Relaxed structures from a DFT study of Ga on Si's site at the C core of the basal 30° Shockley partial in SiC (P63mc)

They can include metastable forms and reference structures, such as a clean host or a free molecule. Learned potentials proposed many of the starting structures, and made any amorphous part.

The defect in the dipole's cell (C448GaSi447, charge +1, net moment 2 μB), relaxed in r2SCAN:
896
Lattice="19.1785 -20.1684 -0.681 18.2296 20.1684 0.7312 0 0 12.3107" pbc="T T T"
Si 20.817 -2.202 0.134
C 15.387 -0.338 0.078
Si 11.855 0.243 0.058
C 17.268 -17.957 0.188
Si 20.833 -17.331 0.195
C 20.885 -15.441 0.248
C 20.899 -5.354 0.243
Si 19.106 -4.731 0.229
C 19.055 -2.836 0.157
C 24.433 -2.8 0.188
Si 15.493 -2.228 0.194
Si 26.207 -2.143 0.203
C 15.551 -15.435 0.282
Si 19.113 -14.808 0.258
C 19.14 -12.914 0.29
C 24.5 -12.924 0.313
Si 15.586 -12.289 0.324
Si 20.925 -12.289 0.291
C 15.593 -10.407 0.325
C 20.932 -10.398 0.302
Si 17.371 -9.774 0.302
Si 22.713 -9.763 0.323
C 17.365 -7.883 0.285
C 22.707 -7.861 0.318
Si 15.586 -7.267 0.3
Si 20.919 -7.246 0.284
C 15.568 -5.384 0.273
Si 13.788 -4.771 0.32
Si 24.473 -4.699 0.279
C 13.753 -2.886 0.291
C 13.805 -12.905 0.364
C 10.257 -10.393 0.43
C 26.287 -10.401 0.383
Si 12.037 -9.777 0.378
Si 28.07 -9.768 0.449
C 12.034 -7.897 0.359
Si 10.254 -7.291 0.425
Si 26.285 -7.214 0.391
C 10.249 -5.421 0.434
C 26.281 -5.299 0.359
Si 10.253 -2.347 0.379
C 28.067 -7.854 0.474
Si 8.478 -4.79 0.507
Si 29.896 -4.701 0.538
C 31.673 -5.349 0.592
C 8.483 -2.911 0.552
C 29.938 -2.799 0.595
Si 8.646 0.249 0.631
C 3.219 -2.844 0.669
Si 4.997 -2.22 0.658
Si 31.754 -2.193 0.683
C 5.067 -0.325 0.758
C 31.877 -0.297 0.827
Si 3.32 0.314 0.781
Si 35.42 0.321 0.832
Si 30.145 0.347 0.899
C 3.422 2.204 0.874
Si 7.045 2.792 0.941
C 8.841 2.117 0.993
C 30.201 2.243 1.02
Si 33.741 2.847 0.956
C 7.087 4.688 0.996
Si 5.301 5.34 0.964
Si 7.111 7.862 1.04
Si 28.482 2.975 1.141
Si 10.696 5.297 1.119
Si 32.019 5.376 1.067
C 10.689 7.213 1.121
C 12.494 4.68 1.25
C 28.489 4.827 1.163
Si 26.708 5.424 1.243
C 26.707 7.298 1.234
Si 12.471 7.853 1.202
Si 28.486 7.905 1.174
C 12.464 9.755 1.213
Si 24.926 10.4 1.231
C 24.929 12.281 1.228
Si 12.473 12.922 1.245
C 24.999 2.253 1.322
Si 12.517 2.779 1.341
C 23.181 4.753 1.324
Si 16.073 5.346 1.321
Si 21.401 5.374 1.343
C 16.051 7.244 1.279
C 21.383 7.265 1.31
Si 17.826 7.875 1.302
Si 23.151 7.899 1.286
C 17.818 9.765 1.291
C 23.149 9.777 1.268
Si 14.248 10.389 1.259
Si 19.596 10.399 1.293
C 14.253 12.292 1.28
C 19.604 12.293 1.301
Si 17.828 12.915 1.308
Si 23.159 12.91 1.274
C 17.853 14.805 1.339
C 23.175 14.793 1.306
Si 16.082 15.438 1.336
Si 21.411 15.432 1.34
Si 25.071 0.356 1.449
C 14.335 2.184 1.414
C 19.705 2.215 1.428
Si 17.912 2.835 1.422
Si 23.22 2.868 1.375
C 17.864 4.724 1.354
C 16.131 17.335 1.396
Si 17.923 17.964 1.416
C 23.346 -0.298 1.534
Si 19.807 0.32 1.535
C 18 19.859 1.493
C 18.061 -0.324 1.569
Si 14.445 0.291 1.593
C 19.929 -17.959 1.719
Si 18.167 -17.328 1.736
C 16.4 -2.851 1.731
C 21.733 -2.823 1.695
Si 18.153 -2.213 1.684
Si 23.5 -2.184 1.692
C 12.656 -0.362 1.697
C 18.214 -15.44 1.791
Si 16.447 -14.805 1.822
Si 21.791 -14.814 1.797
C 21.817 -12.915 1.828
Si 18.252 -12.29 1.834
C 18.26 -10.403 1.84
Si 20.039 -9.769 1.838
C 14.697 -7.886 1.848
C 20.032 -7.873 1.825
Si 18.25 -7.255 1.817
C 18.229 -5.367 1.781
C 23.583 -5.334 1.82
Si 16.445 -4.744 1.793
Si 21.782 -4.72 1.776
C 27.207 -2.72 1.818
Si 12.834 -2.245 1.815
C 16.47 -12.915 1.854
Si 12.924 -12.275 1.914
Si 23.605 -12.293 1.85
C 12.928 -10.401 1.908
C 23.609 -10.395 1.868
Si 14.704 -9.775 1.868
Si 25.393 -9.76 1.913
C 25.388 -7.847 1.919
Si 12.915 -7.274 1.887
Si 23.598 -7.232 1.861
C 12.897 -5.392 1.874
Si 27.192 -4.658 1.903
Si 9.364 -9.776 1.979
C 9.362 -7.902 1.969
Si 7.59 -7.277 2.029
Si 28.966 -7.226 2.03
C 28.976 -5.317 2.046
Si 11.119 -4.771 1.958
C 11.075 -2.851 1.976
C 7.598 -5.403 2.055
Si 5.838 -4.75 2.112
Si 7.662 -2.26 2.134
Si 29.051 -2.164 2.135
Si 32.583 -4.724 2.155
C 5.874 -2.856 2.172
C 32.632 -2.825 2.22
Si 2.348 -2.208 2.219
C 7.811 -0.368 2.219
Si 34.434 -2.202 2.262
C 2.417 -0.313 2.298
Si 0.665 0.319 2.316
Si 6.018 0.29 2.29
C 29.274 -0.293 2.441
C 34.521 -0.306 2.36
Si 32.768 0.33 2.392
Si 27.637 0.551 2.355
C 6.121 2.177 2.447
Si 4.341 2.822 2.431
C 32.846 2.219 2.49
C 4.392 4.715 2.487
Si 9.779 2.728 2.62
Si 31.099 2.865 2.558
C 9.789 4.647 2.623
C 31.125 4.75 2.612
Si 7.999 5.311 2.559
C 8.007 7.224 2.583
Si 9.792 7.85 2.65
C 27.62 2.369 2.707
Si 29.372 5.421 2.693
C 29.375 7.294 2.706
C 9.786 9.757 2.677
Si 11.569 10.393 2.742
Si 25.851 2.924 2.827
C 25.827 4.792 2.801
Si 13.393 5.327 2.791
Si 24.051 5.4 2.847
C 13.374 7.231 2.755
C 18.72 7.255 2.848
C 24.042 7.282 2.823
Si 15.153 7.865 2.806
Si 20.491 7.885 2.846
Si 25.815 7.905 2.78
C 15.144 9.759 2.804
C 20.486 9.771 2.831
C 25.815 9.777 2.762
Si 16.925 10.394 2.828
Si 22.261 10.404 2.812
C 11.569 12.302 2.769
C 16.932 12.292 2.842
C 22.268 12.291 2.815
Si 15.154 12.914 2.829
Si 20.496 12.915 2.842
C 11.604 2.133 2.886
C 22.359 2.23 2.934
Si 15.236 2.821 2.941
C 15.189 4.712 2.86
C 20.527 4.736 2.893
Si 18.742 5.36 2.887
C 15.179 14.808 2.86
C 20.517 14.802 2.873
Si 18.75 15.436 2.888
C 18.794 17.33 2.946
C 26.062 -0.246 3.009
C 17.037 2.204 2.97
Si 20.574 2.848 2.953
C 15.409 -0.339 3.119
C 20.709 -0.312 3.096
Si 17.152 0.309 3.082
Si 22.452 0.337 3.052
C 19.057 -2.835 3.237
Si 20.818 -2.201 3.214
C 17.269 -17.958 3.266
Si 20.835 -17.332 3.27
C 20.886 -15.442 3.325
Si 19.113 -14.809 3.335
C 15.567 -5.382 3.347
C 20.899 -5.354 3.322
Si 19.107 -4.731 3.308
C 13.75 -2.876 3.335
C 24.451 -2.787 3.264
Si 15.497 -2.227 3.256
Si 26.236 -2.124 3.284
Si 11.792 0.251 3.288
C 15.552 -15.435 3.36
C 13.806 -12.905 3.442
C 19.14 -12.914 3.367
C 24.498 -12.922 3.391
Si 15.586 -12.289 3.401
Si 20.925 -12.29 3.368
C 15.593 -10.407 3.4
C 20.932 -10.398 3.38
Si 17.371 -9.774 3.379
Si 22.714 -9.764 3.401
C 12.033 -7.899 3.437
C 17.364 -7.882 3.361
C 22.707 -7.862 3.395
Si 15.585 -7.265 3.377
Si 20.919 -7.246 3.362
C 26.284 -5.299 3.434
Si 13.787 -4.765 3.388
Si 24.479 -4.693 3.356
C 10.256 -10.392 3.509
C 26.287 -10.401 3.46
Si 12.037 -9.777 3.454
Si 28.07 -9.768 3.525
Si 10.254 -7.29 3.493
Si 26.285 -7.214 3.467
C 10.249 -5.421 3.504
C 28.067 -7.854 3.551
Si 8.478 -4.792 3.594
Si 29.896 -4.705 3.619
Si 10.232 -2.32 3.614
C 31.673 -5.35 3.671
C 8.476 -2.918 3.659
C 3.22 -2.843 3.742
C 29.937 -2.804 3.683
Si 5 -2.22 3.729
Si 31.753 -2.191 3.766
C 5.079 -0.325 3.803
Si 3.327 0.313 3.84
C 31.865 -0.295 3.923
Si 8.593 0.264 3.854
Si 35.424 0.321 3.913
C 3.425 2.203 3.949
Si 30.122 0.356 3.978
Si 7.035 2.805 4.024
Si 33.743 2.847 4.034
Si 5.298 5.345 4.042
C 8.81 2.14 4.086
C 30.21 2.24 4.104
C 7.08 4.698 4.074
Si 32.021 5.376 4.144
Si 7.11 7.861 4.117
C 10.219 -0.507 4.162
Si 28.488 2.936 4.219
C 28.485 4.801 4.247
Si 10.699 5.299 4.193
C 10.69 7.215 4.197
C 12.502 4.69 4.321
Si 26.71 5.418 4.32
C 26.708 7.293 4.312
Si 12.472 7.854 4.278
Si 28.486 7.907 4.253
C 12.464 9.756 4.29
C 23.149 9.777 4.346
Si 14.249 10.389 4.336
Si 24.926 10.401 4.309
C 24.93 12.282 4.306
Si 12.473 12.921 4.322
C 25.002 2.265 4.397
Si 12.537 2.796 4.412
C 17.863 4.724 4.433
C 23.182 4.754 4.402
Si 16.073 5.348 4.399
Si 21.401 5.375 4.42
C 16.051 7.245 4.357
C 21.383 7.265 4.387
Si 17.826 7.876 4.38
Si 23.152 7.898 4.363
C 17.818 9.765 4.369
Si 19.596 10.399 4.371
C 14.253 12.292 4.357
C 19.604 12.293 4.38
Si 17.828 12.915 4.386
Si 23.159 12.91 4.35
C 17.853 14.805 4.418
C 23.175 14.793 4.38
Si 16.083 15.437 4.414
Si 21.411 15.432 4.416
Si 25.117 0.382 4.508
C 14.358 2.19 4.484
C 19.705 2.215 4.506
Si 17.913 2.835 4.501
Si 23.219 2.87 4.451
C 16.132 17.334 4.475
Si 17.924 17.963 4.495
C 18.053 -0.322 4.647
C 23.38 -0.289 4.605
Si 14.543 0.294 4.647
Si 19.802 0.32 4.613
C 18.002 19.859 4.575
C 12.854 -0.371 4.722
C 19.933 -17.96 4.797
Si 18.169 -17.33 4.814
C 16.392 -2.848 4.806
C 21.74 -2.819 4.772
Si 18.149 -2.211 4.761
Si 23.51 -2.179 4.766
C 18.215 -15.441 4.869
Si 16.448 -14.805 4.9
Si 21.788 -14.81 4.875
C 16.47 -12.913 4.932
C 21.816 -12.913 4.905
Si 18.252 -12.29 4.911
Si 23.605 -12.293 4.928
C 18.26 -10.403 4.917
C 23.609 -10.395 4.946
Si 14.708 -9.779 4.945
Si 20.039 -9.769 4.916
C 14.707 -7.898 4.925
C 20.031 -7.873 4.903
Si 18.248 -7.255 4.894
Si 23.598 -7.231 4.937
C 12.93 -5.426 4.947
C 18.227 -5.366 4.858
C 23.585 -5.333 4.895
Si 16.441 -4.742 4.87
Si 21.785 -4.718 4.852
C 27.199 -2.731 4.901
Si 12.883 -2.264 4.881
Si 12.925 -12.275 4.992
C 12.929 -10.4 4.986
Si 25.393 -9.759 4.989
C 9.366 -7.892 5.048
C 25.389 -7.846 4.996
Si 12.931 -7.29 4.963
Si 11.159 -4.838 5.027
Si 27.189 -4.665 4.981
C 11.173 -3.008 5.036
Si 9.365 -9.771 5.057
Si 7.589 -7.277 5.108
Si 28.966 -7.228 5.108
C 7.592 -5.404 5.135
C 28.974 -5.321 5.125
Si 5.831 -4.754 5.191
Si 32.584 -4.726 5.232
Si 7.606 -2.248 5.212
Si 29.025 -2.166 5.208
C 5.847 -2.868 5.252
C 32.635 -2.828 5.298
Si 2.357 -2.208 5.298
Si 34.436 -2.203 5.34
C 7.618 -0.354 5.312
C 2.438 -0.313 5.375
C 34.525 -0.307 5.438
Si 0.676 0.318 5.394
Si 5.931 0.306 5.377
C 29.17 -0.268 5.486
Si 32.777 0.331 5.463
C 6.099 2.192 5.526
Si 4.332 2.834 5.51
C 32.85 2.22 5.569
Si 31.105 2.869 5.633
C 4.386 4.723 5.565
Si 8.001 5.314 5.635
Si 9.801 2.743 5.683
C 9.795 4.658 5.699
C 31.127 4.751 5.69
C 8.007 7.226 5.661
Si 9.792 7.852 5.727
C 27.595 2.36 5.783
Si 29.373 5.421 5.765
C 13.374 7.235 5.832
C 29.376 7.293 5.781
C 9.786 9.759 5.754
C 25.816 9.779 5.84
Si 11.57 10.392 5.82
C 11.57 12.302 5.847
C 10.253 -0.509 5.904
C 11.64 2.155 5.937
Si 25.829 2.933 5.909
C 15.188 4.714 5.941
C 25.823 4.795 5.881
Si 13.392 5.333 5.87
Si 24.048 5.403 5.925
C 18.72 7.255 5.926
C 24.042 7.284 5.901
Si 15.153 7.866 5.884
Si 20.491 7.886 5.924
Si 25.816 7.906 5.857
C 15.144 9.76 5.882
C 20.486 9.771 5.908
Si 16.925 10.394 5.905
Si 22.261 10.404 5.89
C 16.932 12.291 5.92
C 22.269 12.293 5.893
Si 15.154 12.914 5.906
Si 20.496 12.916 5.919
C 15.179 14.807 5.937
Si 27.615 0.551 5.998
C 22.36 2.231 6.011
Si 15.233 2.823 6.022
Si 20.574 2.848 6.03
C 20.527 4.736 5.971
Si 18.742 5.361 5.965
C 20.52 14.803 5.951
Si 18.752 15.437 5.967
C 18.799 17.332 6.024
C 25.991 -0.277 6.098
Si 22.458 0.338 6.123
C 17.036 2.206 6.052
C 15.42 -0.334 6.218
C 20.713 -0.311 6.169
Si 11.893 0.261 6.175
Si 17.156 0.311 6.175
C 17.269 -17.958 6.344
C 19.057 -2.834 6.313
C 24.44 -2.796 6.345
Si 15.5 -2.223 6.341
Si 20.819 -2.2 6.29
Si 20.835 -17.332 6.35
C 15.552 -15.435 6.439
C 20.886 -15.442 6.403
Si 19.114 -14.809 6.414
C 19.14 -12.914 6.445
Si 20.925 -12.289 6.446
C 17.365 -7.882 6.44
Si 20.919 -7.245 6.439
C 15.569 -5.382 6.427
C 20.9 -5.353 6.398
Si 19.107 -4.73 6.384
Si 24.474 -4.699 6.434
C 13.757 -2.88 6.423
Si 26.219 -2.156 6.368
C 13.806 -12.905 6.52
C 24.499 -12.923 6.468
Si 15.586 -12.288 6.48
C 15.593 -10.406 6.481
C 20.932 -10.398 6.458
C 26.287 -10.399 6.537
Si 12.037 -9.775 6.533
Si 17.371 -9.774 6.457
Si 22.714 -9.763 6.478
C 12.034 -7.895 6.515
C 22.707 -7.86 6.472
Si 15.586 -7.265 6.455
Si 26.285 -7.215 6.546
C 26.282 -5.3 6.513
Si 13.79 -4.763 6.465
Si 10.258 -2.308 6.505
C 10.257 -10.392 6.586
Si 28.07 -9.768 6.603
C 28.067 -7.854 6.629
Si 10.255 -7.284 6.579
C 10.253 -5.411 6.587
C 31.672 -5.349 6.748
Si 8.484 -4.781 6.66
Si 29.895 -4.705 6.693
C 8.494 -2.901 6.704
C 29.936 -2.8 6.75
C 3.224 -2.843 6.826
Si 5.004 -2.219 6.814
Si 31.753 -2.196 6.838
Si 8.679 0.259 6.758
C 5.079 -0.325 6.914
Si 3.328 0.314 6.938
C 31.87 -0.298 6.983
Si 35.422 0.321 6.99
Si 30.147 0.358 7.047
C 3.424 2.204 7.03
C 8.844 2.128 7.142
Si 7.049 2.794 7.092
Si 33.743 2.847 7.113
C 7.086 4.692 7.15
Si 5.301 5.341 7.118
C 30.206 2.245 7.175
Si 32.02 5.377 7.223
Si 7.109 7.865 7.194
Si 28.492 2.969 7.3
C 28.486 4.818 7.32
Si 10.694 5.307 7.273
C 10.688 7.22 7.276
Si 28.487 7.906 7.33
C 12.496 4.701 7.398
Si 26.707 5.423 7.4
C 16.051 7.246 7.435
C 26.708 7.296 7.39
Si 12.472 7.855 7.356
Si 23.151 7.899 7.441
C 12.464 9.757 7.368
C 17.818 9.766 7.447
C 23.149 9.777 7.424
Si 14.249 10.39 7.414
Si 19.596 10.4 7.449
Si 24.926 10.401 7.387
C 14.253 12.292 7.435
C 24.93 12.282 7.385
Si 12.473 12.921 7.4
Si 23.159 12.911 7.43
C 24.993 2.259 7.479
Si 12.514 2.805 7.487
Si 23.212 2.871 7.532
C 17.863 4.726 7.511
C 23.18 4.755 7.48
Si 16.073 5.349 7.478
Si 21.399 5.375 7.498
C 21.383 7.265 7.465
Si 17.826 7.876 7.458
C 19.604 12.293 7.457
Si 17.828 12.915 7.464
C 17.853 14.805 7.495
C 23.177 14.794 7.463
Si 16.082 15.437 7.492
Si 21.412 15.432 7.496
Si 25.069 0.37 7.613
C 14.337 2.191 7.565
C 19.705 2.216 7.584
Si 17.913 2.836 7.579
C 16.132 17.334 7.553
Si 17.924 17.964 7.572
C 12.739 -0.379 7.736
C 18.06 -0.322 7.727
C 23.352 -0.297 7.691
Si 14.474 0.294 7.718
Si 19.805 0.321 7.692
C 18.001 19.859 7.651
Si 18.152 -2.211 7.84
Si 23.502 -2.185 7.849
C 19.93 -17.959 7.875
Si 18.168 -17.328 7.892
C 18.214 -15.44 7.947
C 18.229 -5.367 7.935
Si 16.444 -4.742 7.947
Si 21.782 -4.719 7.931
C 16.398 -2.849 7.885
C 21.734 -2.822 7.851
Si 12.851 -2.229 7.948
Si 16.448 -14.805 7.977
Si 21.791 -14.814 7.952
C 16.471 -12.914 8.009
C 21.817 -12.915 7.983
Si 18.253 -12.29 7.989
Si 23.605 -12.292 8.005
C 18.261 -10.403 7.995
C 23.609 -10.394 8.023
Si 14.704 -9.773 8.023
Si 20.039 -9.768 7.993
C 14.696 -7.884 8.003
C 20.032 -7.872 7.98
Si 12.915 -7.268 8.041
Si 18.249 -7.255 7.972
Si 23.598 -7.232 8.016
C 12.898 -5.382 8.024
C 23.583 -5.333 7.975
C 27.201 -2.729 7.978
Si 12.925 -12.275 8.069
C 12.928 -10.4 8.063
Si 9.364 -9.774 8.133
Si 25.393 -9.76 8.068
C 9.363 -7.899 8.122
C 25.388 -7.847 8.074
Si 11.121 -4.754 8.108
Si 27.189 -4.667 8.06
C 11.08 -2.817 8.123
Si 7.591 -7.274 8.184
Si 28.966 -7.227 8.186
C 7.602 -5.397 8.21
C 28.975 -5.317 8.202
Si 5.843 -4.746 8.268
Si 32.582 -4.724 8.311
C 5.886 -2.851 8.329
Si 7.678 -2.251 8.285
Si 29.038 -2.176 8.285
C 32.63 -2.824 8.376
Si 2.35 -2.208 8.374
Si 34.433 -2.202 8.418
C 7.848 -0.359 8.372
Si 6.031 0.293 8.443
C 2.419 -0.313 8.452
C 34.516 -0.306 8.516
Si 0.667 0.32 8.471
Si 32.762 0.331 8.548
C 29.227 -0.287 8.564
Si 27.609 0.549 8.647
C 6.126 2.179 8.601
C 32.844 2.219 8.646
Si 4.343 2.822 8.585
C 4.392 4.715 8.642
Si 31.1 2.867 8.718
Si 7.993 5.324 8.712
C 8.002 7.233 8.738
Si 9.773 2.76 8.764
C 9.774 4.672 8.776
C 31.124 4.75 8.767
Si 29.371 5.419 8.85
Si 9.79 7.853 8.806
C 9.786 9.759 8.832
C 27.606 2.359 8.856
Si 13.39 5.331 8.948
C 13.373 7.234 8.912
C 29.375 7.292 8.859
Si 25.816 7.906 8.935
C 25.815 9.777 8.917
Si 11.569 10.393 8.898
C 11.57 12.302 8.924
C 11.572 2.237 9.012
Si 25.833 2.929 8.99
C 15.186 4.711 9.018
C 20.525 4.736 9.049
C 25.825 4.793 8.957
Si 18.741 5.361 9.043
Si 24.048 5.402 9.003
C 18.72 7.255 9.004
C 24.042 7.283 8.978
Si 15.152 7.866 8.963
Si 20.491 7.886 9.002
C 15.143 9.76 8.96
C 20.485 9.771 8.986
Si 16.925 10.394 8.983
Si 22.261 10.404 8.967
C 16.932 12.292 8.997
C 22.268 12.292 8.97
Si 15.153 12.915 8.984
Si 20.496 12.916 8.997
C 15.178 14.809 9.015
C 20.518 14.803 9.029
Si 18.75 15.436 9.044
C 17.032 2.204 9.127
C 22.354 2.231 9.09
Si 15.228 2.819 9.096
Si 20.57 2.849 9.109
C 18.796 17.33 9.101
C 20.701 -0.312 9.249
C 26.047 -0.254 9.175
Si 17.144 0.309 9.241
Si 22.442 0.337 9.209
C 15.397 -0.338 9.277
C 17.268 -17.957 9.421
Si 20.835 -17.332 9.426
C 19.053 -2.835 9.394
C 24.447 -2.789 9.422
Si 15.492 -2.226 9.412
Si 20.814 -2.201 9.37
Si 26.232 -2.139 9.45
Ga 11.827 0.276 9.364
C 15.552 -15.435 9.515
C 20.886 -15.442 9.481
Si 19.114 -14.809 9.491
C 19.14 -12.914 9.523
C 24.497 -12.92 9.547
Si 20.925 -12.289 9.523
C 20.932 -10.398 9.535
Si 17.371 -9.774 9.534
C 17.364 -7.882 9.516
Si 15.585 -7.264 9.532
Si 20.919 -7.246 9.517
C 15.567 -5.381 9.502
C 20.898 -5.354 9.477
Si 13.787 -4.762 9.54
Si 19.105 -4.731 9.463
Si 24.477 -4.695 9.513
C 13.746 -2.873 9.488
C 13.806 -12.905 9.597
Si 15.586 -12.288 9.556
C 15.593 -10.406 9.555
C 26.287 -10.399 9.617
Si 12.038 -9.776 9.609
Si 22.714 -9.764 9.556
C 12.035 -7.896 9.591
C 22.706 -7.862 9.55
Si 10.255 -7.288 9.645
Si 26.285 -7.215 9.624
C 26.282 -5.301 9.591
C 10.257 -10.391 9.663
Si 28.07 -9.768 9.682
C 28.067 -7.853 9.707
C 10.253 -5.417 9.656
C 31.671 -5.347 9.826
Si 8.483 -4.791 9.75
Si 29.893 -4.701 9.775
C 8.484 -2.909 9.818
C 29.929 -2.795 9.836
Si 10.26 -2.334 9.789
C 3.223 -2.842 9.896
Si 5.003 -2.218 9.882
Si 31.746 -2.19 9.92
C 5.082 -0.323 9.954
Si 3.328 0.314 9.992
Si 8.577 0.297 10.025
C 31.844 -0.293 10.071
Si 35.422 0.322 10.066
C 3.426 2.204 10.104
Si 30.098 0.365 10.153
C 8.811 2.158 10.24
Si 7.03 2.814 10.18
Si 33.742 2.848 10.19
C 7.077 4.703 10.23
Si 5.296 5.347 10.198
C 30.2 2.245 10.256
Si 10.694 5.303 10.348
Si 32.02 5.377 10.3
Si 7.108 7.865 10.273
Si 28.476 2.936 10.391
C 28.482 4.802 10.398
C 10.688 7.218 10.353
Si 12.471 7.854 10.435
Si 28.486 7.908 10.407
C 12.464 9.756 10.446
C 10.112 -0.575 10.522
C 12.498 4.696 10.482
Si 26.708 5.42 10.478
C 16.05 7.244 10.513
C 21.383 7.266 10.542
C 26.708 7.295 10.467
Si 17.825 7.875 10.536
Si 23.151 7.9 10.519
C 17.817 9.765 10.524
C 23.149 9.778 10.501
Si 14.248 10.39 10.492
Si 19.595 10.399 10.526
Si 24.926 10.402 10.463
C 14.253 12.293 10.513
C 19.603 12.293 10.535
C 24.93 12.283 10.46
Si 12.472 12.922 10.478
Si 17.828 12.915 10.542
Si 23.159 12.911 10.505
C 23.176 14.795 10.534
C 14.336 2.181 10.637
C 24.993 2.262 10.553
Si 12.512 2.798 10.56
Si 23.215 2.87 10.607
C 17.861 4.724 10.589
C 23.18 4.755 10.557
Si 16.071 5.346 10.556
Si 21.4 5.375 10.575
C 17.853 14.805 10.573
Si 16.082 15.437 10.57
Si 21.412 15.433 10.571
C 16.132 17.334 10.629
Si 17.924 17.964 10.649
Si 25.095 0.374 10.679
C 19.701 2.214 10.663
Si 17.908 2.834 10.657
C 18 19.859 10.728
C 18.041 -0.323 10.807
C 23.359 -0.29 10.751
Si 14.509 0.285 10.802
Si 19.794 0.319 10.77
C 21.735 -2.821 10.926
Si 18.143 -2.212 10.918
Si 23.502 -2.178 10.922
C 19.932 -17.96 10.951
Si 18.168 -17.329 10.969
C 18.214 -15.44 11.024
Si 21.787 -14.809 11.031
Si 18.247 -7.255 11.05
C 18.225 -5.366 11.014
Si 16.438 -4.742 11.027
Si 21.783 -4.719 11.008
C 16.386 -2.847 10.965
C 12.838 -0.436 10.972
Si 16.447 -14.805 11.055
C 16.47 -12.913 11.087
C 21.815 -12.912 11.061
Si 12.925 -12.274 11.146
Si 18.252 -12.29 11.067
Si 23.604 -12.292 11.084
C 12.929 -10.399 11.141
C 18.26 -10.403 11.072
C 23.609 -10.395 11.102
Si 14.709 -9.78 11.1
Si 20.039 -9.769 11.071
Si 25.393 -9.76 11.146
C 14.708 -7.899 11.081
C 20.031 -7.873 11.058
Si 12.934 -7.292 11.119
Si 23.597 -7.232 11.093
C 12.934 -5.427 11.104
C 23.583 -5.335 11.05
Si 27.188 -4.664 11.138
C 27.196 -2.733 11.057
Si 12.885 -2.293 11.056
Si 9.366 -9.771 11.211
C 9.366 -7.892 11.2
C 25.388 -7.846 11.153
Si 11.159 -4.853 11.188
C 11.176 -3.029 11.21
Si 7.589 -7.278 11.262
Si 28.966 -7.227 11.264
C 7.592 -5.404 11.288
C 28.974 -5.319 11.28
Si 5.83 -4.754 11.345
Si 32.584 -4.724 11.387
C 5.846 -2.867 11.407
Si 7.603 -2.246 11.371
Si 29.02 -2.152 11.371
C 32.634 -2.826 11.45
Si 2.356 -2.208 11.451
Si 34.434 -2.202 11.493
C 2.436 -0.312 11.527
C 7.601 -0.347 11.478
Si 0.674 0.318 11.548
Si 5.916 0.312 11.534
C 34.52 -0.306 11.588
Si 32.77 0.333 11.618
C 29.154 -0.26 11.654
C 6.096 2.196 11.682
C 32.845 2.221 11.722
Si 4.329 2.836 11.666
C 4.385 4.724 11.721
Si 9.795 2.742 11.844
Si 31.099 2.868 11.792
C 31.125 4.752 11.844
Si 8 5.314 11.791
C 8.006 7.225 11.816
C 27.588 2.372 11.933
C 9.794 4.655 11.856
Si 29.372 5.423 11.919
C 29.376 7.295 11.934
Si 9.792 7.851 11.884
C 9.786 9.758 11.91
C 25.82 4.799 12.036
Si 13.389 5.326 12.029
C 13.373 7.231 11.991
Si 15.152 7.865 12.04
Si 25.815 7.907 12.012
C 15.143 9.759 12.037
C 25.816 9.78 11.994
Si 11.569 10.393 11.976
Si 22.261 10.404 12.045
C 11.569 12.302 12.002
C 22.269 12.293 12.048
C 10.209 -0.545 12.113
C 11.626 2.137 12.099
Si 25.833 2.934 12.061
C 15.185 4.708 12.096
C 20.527 4.736 12.126
Si 18.742 5.36 12.12
Si 24.047 5.404 12.08
C 18.72 7.255 12.081
C 24.041 7.285 12.056
Si 20.491 7.886 12.079
C 20.486 9.771 12.064
Si 16.925 10.394 12.061
C 16.932 12.291 12.075
Si 15.153 12.914 12.062
Si 20.496 12.916 12.074
C 15.179 14.808 12.092
C 20.519 14.804 12.106
Si 18.751 15.437 12.121
C 25.949 -0.285 12.216
C 17.028 2.203 12.207
C 22.358 2.23 12.167
Si 15.223 2.815 12.174
Si 20.573 2.848 12.186
C 18.798 17.332 12.178
C 20.708 -0.313 12.323
Si 17.139 0.309 12.334
Si 22.452 0.336 12.277
Si 27.588 0.555 12.291
